Relaxed structures: Fm-3m Al(111) on Pm-3m Ti3InN(111)

13 cells of Al(111) on 3 of Ti3InN(111), with [13-4] along [1-21]; the film is strained by +0.9% and +0.9% in the plane and −0.6% along its normal. The learned potential PET-MAD placed the film on the substrate, for up to three pairs of terminations. DFT then relaxed up to 6 Å on each side of the interface, with the rest of the substrate held and the rest of the film rigid, and the same atoms of each slab alone.

The interface (Al78In15N15Ti45), relaxed in r2SCAN+rVV10:
153
Lattice="0 10.2353 0 -8.864 -5.1177 0 0 0 38.4" pbc="T T F"
N -8.862 -5.112 7.078
N -5.907 0.005 7.078
N -2.952 5.123 7.078
Ti -7.363 -4.247 7.86
Ti -5.908 -1.728 7.854
Ti -7.411 0.872 7.856
Ti -4.408 0.871 7.86
Ti -1.502 0.872 7.856
Ti -8.863 3.39 7.854
Ti -2.954 3.39 7.854
Ti -4.456 5.99 7.856
Ti -1.454 5.989 7.86
In -8.861 -1.699 7.963
In -2.952 -1.699 7.963
In -5.907 3.419 7.963
N -5.908 -3.406 9.139
N -8.863 1.711 9.139
N -2.953 1.711 9.139
Ti -4.428 -2.554 10.349
Ti -7.383 2.563 10.349
Ti -1.474 2.564 10.349
In -8.86 -5.11 10.395
Ti -7.386 -2.553 10.359
Ti -8.859 0.003 10.355
In -5.905 0.008 10.395
Ti -2.95 0.003 10.355
Ti -4.432 2.565 10.359
Ti -5.905 5.12 10.355
In -2.951 5.125 10.395
Ti -1.477 7.682 10.359
N -2.955 -1.704 11.551
N -5.909 3.414 11.551
N 0 3.414 11.551
In -5.909 -3.412 12.759
Ti -7.387 -0.853 12.759
Ti -4.432 -0.853 12.759
Ti -1.477 -0.853 12.759
Ti -5.909 1.706 12.759
In -2.955 1.706 12.759
Ti 0 1.706 12.759
Ti -7.387 4.265 12.759
Ti -4.432 4.265 12.759
Ti -1.477 4.265 12.759
Ti -2.955 6.824 12.759
In 0 6.824 12.759
N -8.847 -5.108 13.972
N -5.911 -0.015 13.97
N -2.973 5.126 13.971
Ti -7.412 0.848 15.109
Ti -8.846 3.387 15.1
Ti -1.467 5.992 15.104
Ti -5.939 -1.735 15.165
In -2.959 -1.685 15.244
Ti -4.44 0.842 15.163
Ti -1.459 0.848 15.17
In -5.89 3.409 15.246
Ti -2.95 3.425 15.164
In -0.014 3.4 15.245
Ti -7.338 5.963 15.162
Ti -4.447 6.02 15.163
N -2.957 1.708 16.365
N 0 6.824 16.357
N -5.91 -3.405 16.459
In -6.018 0.001 17.46
In -8.804 5.026 17.456
In -2.909 5.228 17.455
Ti -7.376 2.481 17.597
Ti -0.077 5.148 17.602
Ti -1.416 7.733 17.59
Ti -7.498 -2.739 17.67
Ti -4.535 -2.369 17.681
Ti -2.965 0.107 17.711
Ti -4.341 2.533 17.701
Ti -1.569 2.515 17.711
Ti -5.705 5.13 17.679
Al -2.532 -1.454 19.873
Al -4.8 -0.069 19.895
Al -7.564 0.72 19.876
Al -0.52 1.001 19.884
Al -5.896 2.945 19.867
Al -8.654 3.336 19.879
Al -0.432 3.656 19.874
Al -3.544 4.188 19.887
Al -1.513 6.2 19.87
Al -6.592 -1.99 19.992
Al -2.972 1.709 19.965
Al -6.812 5.546 20
Al -4.352 6.703 20.005
Al -8.604 -2.614 22.242
Al -3.872 -1.494 22.245
Al -6.55 -0.577 22.231
Al -1.851 0.502 22.246
Al -7.288 2.134 22.235
Al -2.467 3.258 22.243
Al -5.242 4.093 22.242
Al -8.038 4.839 22.241
Al -0.411 5.243 22.224
Al -3.127 5.958 22.233
Al -1.158 7.959 22.228
Al -5.911 -3.41 22.275
Al -4.542 1.338 22.252
Al -7.499 -3.821 24.532
Al -5.453 -1.852 24.532
Al -8.181 -1.065 24.532
Al -3.408 0.116 24.532
Al -6.135 0.903 24.532
Al -8.863 1.691 24.532
Al -1.362 2.084 24.532
Al -4.09 2.872 24.532
Al -6.817 3.659 24.532
Al -2.044 4.84 24.532
Al -4.771 5.627 24.532
Al -2.726 7.596 24.532
Al -0.68 9.564 24.532
Al -7.044 -2.246 26.816
Al -2.271 -1.065 26.816
Al -4.999 -0.278 26.816
Al -7.726 0.51 26.816
Al -0.226 0.903 26.816
Al -2.953 1.691 26.816
Al -5.681 2.478 26.816
Al -8.408 3.265 26.816
Al -0.908 3.659 26.816
Al -3.635 4.446 26.816
Al -6.362 5.234 26.816
Al -1.59 6.415 26.816
Al -4.317 7.202 26.816
Al -8.635 -2.642 29.095
Al -3.862 -1.461 29.095
Al -6.589 -0.674 29.095
Al -1.816 0.507 29.095
Al -4.543 1.295 29.095
Al -7.271 2.082 29.095
Al -2.498 3.263 29.095
Al -5.225 4.05 29.095
Al -7.953 4.838 29.095
Al -0.452 5.231 29.095
Al -3.18 6.019 29.095
Al -5.907 6.806 29.095
Al -1.134 7.987 29.095
Al -7.503 -3.823 31.4
Al -5.458 -1.855 31.4
Al -8.185 -1.067 31.4
Al -3.412 0.113 31.4
Al -6.14 0.901 31.4
Al -1.367 2.082 31.4
Al -4.094 2.869 31.4
Al -6.821 3.656 31.4
Al -2.048 4.837 31.4
Al -4.776 5.625 31.4
Al -0.003 6.806 31.4
Al -2.73 7.593 31.4
Al -0.685 9.561 31.4

The strained slab of Fm-3m Al(111) alone (Al78), relaxed in r2SCAN+rVV10:
78
Lattice="0 10.2353 0 -8.864 -5.1177 0 0 0 25.6" pbc="T T F"
Al -7.051 -2.213 7.065
Al -2.278 -1.032 7.065
Al -5.006 -0.245 7.065
Al -7.733 0.543 7.065
Al -0.233 0.936 7.065
Al -2.96 1.723 7.065
Al -5.687 2.511 7.065
Al -8.415 3.298 7.065
Al -0.915 3.692 7.065
Al -3.642 4.479 7.065
Al -6.369 5.266 7.065
Al -1.596 6.447 7.065
Al -4.324 7.235 7.065
Al -5.905 -3.4 9.388
Al -8.632 -2.612 9.388
Al -3.86 -1.431 9.388
Al -6.587 -0.644 9.388
Al -1.814 0.537 9.388
Al -4.541 1.324 9.388
Al -7.269 2.112 9.388
Al -2.496 3.293 9.388
Al -5.223 4.08 9.388
Al -7.951 4.867 9.388
Al -0.45 5.261 9.388
Al -3.178 6.048 9.388
Al -1.132 8.016 9.388
Al -7.504 -3.786 11.658
Al -5.458 -1.818 11.658
Al -8.185 -1.03 11.658
Al -3.413 0.151 11.658
Al -6.14 0.938 11.658
Al -1.367 2.119 11.658
Al -4.094 2.906 11.658
Al -6.822 3.694 11.658
Al -2.049 4.875 11.658
Al -4.776 5.662 11.658
Al -0.003 6.843 11.658
Al -2.731 7.63 11.658
Al -0.685 9.599 11.658
Al -7.049 -2.211 13.942
Al -2.276 -1.03 13.942
Al -5.003 -0.243 13.942
Al -7.731 0.544 13.942
Al -0.231 0.938 13.942
Al -2.958 1.725 13.942
Al -5.685 2.513 13.942
Al -8.413 3.3 13.942
Al -0.912 3.694 13.942
Al -3.64 4.481 13.942
Al -6.367 5.268 13.942
Al -1.594 6.449 13.942
Al -4.322 7.237 13.942
Al -5.912 -3.395 16.221
Al -8.639 -2.607 16.221
Al -3.866 -1.426 16.221
Al -6.594 -0.639 16.221
Al -1.821 0.542 16.221
Al -4.548 1.329 16.221
Al -7.276 2.117 16.221
Al -2.503 3.298 16.221
Al -5.23 4.085 16.221
Al -7.957 4.872 16.221
Al -0.457 5.266 16.221
Al -3.184 6.053 16.221
Al -1.139 8.022 16.221
Al -7.508 -3.788 18.527
Al -5.462 -1.82 18.527
Al -8.19 -1.033 18.527
Al -3.417 0.148 18.527
Al -6.144 0.936 18.527
Al -1.371 2.117 18.527
Al -4.099 2.904 18.527
Al -6.826 3.691 18.527
Al -2.053 4.872 18.527
Al -4.781 5.66 18.527
Al -0.008 6.84 18.527
Al -2.735 7.628 18.527
Al -0.689 9.596 18.527

The interface (Al78In15N15Ti45), relaxed in r2SCAN+rVV10:
153
Lattice="0 10.2353 0 -8.864 -5.1177 0 0 0 38.4" pbc="T T F"
In -5.892 -3.4 7.243
In -8.847 1.718 7.243
In -2.938 1.718 7.243
Ti -8.849 -3.458 7.665
Ti -7.327 -0.822 7.657
Ti -4.466 -0.813 7.674
Ti -5.894 1.66 7.665
Ti -7.421 4.305 7.674
Ti -4.372 4.296 7.657
Ti -1.512 4.305 7.674
Ti -2.94 6.777 7.665
Ti -1.418 9.413 7.657
N -5.913 0.007 8.876
N -0.004 0.007 8.876
N -2.959 5.125 8.876
Ti -7.356 -4.241 9.967
In -8.858 -1.697 10.031
Ti -5.904 -1.737 9.971
In -2.948 -1.697 10.031
Ti -7.417 0.878 9.975
Ti -4.402 0.877 9.967
Ti -1.508 0.878 9.975
Ti -8.859 3.38 9.971
In -5.903 3.42 10.031
Ti -2.95 3.38 9.971
Ti -4.462 5.996 9.975
Ti -1.447 5.994 9.967
N -5.91 -3.41 11.216
N -2.955 1.708 11.216
N 0 6.825 11.216
Ti -7.387 -2.559 12.389
Ti -4.432 -2.559 12.389
In -5.909 0 12.389
Ti -2.955 0 12.389
In 0 0 12.389
Ti -7.387 2.559 12.389
Ti -4.432 2.559 12.389
Ti -1.477 2.559 12.389
Ti -5.909 5.118 12.389
In -2.955 5.118 12.389
Ti 0 5.118 12.389
Ti -1.477 7.676 12.389
N -2.955 -1.691 13.6
N -5.912 3.396 13.607
N -0.012 3.416 13.609
In -5.933 -3.395 14.841
Ti -4.434 -0.892 14.838
Ti -7.41 -0.842 14.824
In -8.849 1.689 14.79
In -2.962 1.696 14.84
Ti -7.365 4.331 14.783
Ti -4.413 4.26 14.781
Ti -1.492 4.251 14.836
Ti -2.918 6.82 14.762
Ti -1.454 9.387 14.805
Ti -5.894 1.688 14.856
Ti -0.03 1.742 14.856
N -8.861 -5.058 16.04
N -2.97 5.184 16.018
N -5.918 -0.067 16.056
Ti -8.767 3.405 17.087
In -5.903 3.455 17.144
In -0.071 3.401 17.219
Ti -4.5 6.052 17.167
In -2.964 8.467 17.226
Ti -4.441 0.701 17.323
Ti -3.03 3.595 17.324
Ti -1.529 5.941 17.325
Ti -6.054 -1.702 17.38
Ti -1.5 0.662 17.412
Ti -7.235 0.786 17.403
Ti -7.591 -4.274 17.481
N -3.007 1.826 17.989
N -8.825 1.734 18.057
N -5.854 6.66 18.531
Al -5.651 0.309 19.721
Al -4.171 4.841 19.698
Al -0.118 9.354 19.683
Al -4.982 -2.382 19.822
Al -7.663 -1.382 19.792
Al -2.873 -0.473 19.787
Al -0.591 1.687 19.823
Al -3.513 2.193 19.8
Al -1.508 4.338 19.766
Al -2.4 7.01 19.796
Al -8.473 1.295 19.871
Al -6.311 3.088 19.869
Al -6.825 5.918 20.034
Al -1.717 8.634 22.029
Al -8.559 -4.727 22.132
Al -6.507 -2.73 22.129
Al -4.457 -0.793 22.101
Al -7.182 0.019 22.111
Al -2.398 1.162 22.069
Al -5.145 1.941 22.092
Al -7.882 2.779 22.077
Al -0.364 3.161 22.116
Al -3.072 3.903 22.096
Al -5.774 4.672 22.126
Al -1.079 5.903 22.111
Al -3.807 6.627 22.074
Al -8.095 -3.18 24.385
Al -6.05 -1.212 24.385
Al -8.777 -0.425 24.385
Al -1.277 -0.031 24.385
Al -4.004 0.756 24.385
Al -6.731 1.544 24.385
Al -1.958 2.724 24.385
Al -4.686 3.512 24.385
Al -7.413 4.299 24.385
Al -2.64 5.48 24.385
Al -5.368 6.267 24.385
Al -0.595 7.448 24.385
Al -3.322 8.236 24.385
Al -4.913 -2.393 26.669
Al -7.641 -1.606 26.669
Al -2.868 -0.425 26.669
Al -5.595 0.363 26.669
Al -8.322 1.15 26.669
Al -0.822 1.544 26.669
Al -3.55 2.331 26.669
Al -6.277 3.118 26.669
Al -1.504 4.299 26.669
Al -4.231 5.087 26.669
Al -6.959 5.874 26.669
Al -2.186 7.055 26.669
Al -0.14 9.023 26.669
Al -8.549 -4.758 28.948
Al -6.503 -2.789 28.948
Al -4.458 -0.821 28.948
Al -7.185 -0.033 28.948
Al -2.412 1.148 28.948
Al -5.14 1.935 28.948
Al -7.867 2.722 28.948
Al -0.367 3.116 28.948
Al -3.094 3.903 28.948
Al -5.822 4.691 28.948
Al -1.049 5.872 28.948
Al -3.776 6.659 28.948
Al -1.731 8.627 28.948
Al -8.099 -3.183 31.253
Al -6.054 -1.215 31.253
Al -8.781 -0.427 31.253
Al -1.281 -0.034 31.253
Al -4.008 0.754 31.253
Al -6.736 1.541 31.253
Al -1.963 2.722 31.253
Al -4.69 3.509 31.253
Al -7.418 4.297 31.253
Al -2.645 5.478 31.253
Al -5.372 6.265 31.253
Al -0.599 7.446 31.253
Al -3.326 8.233 31.253
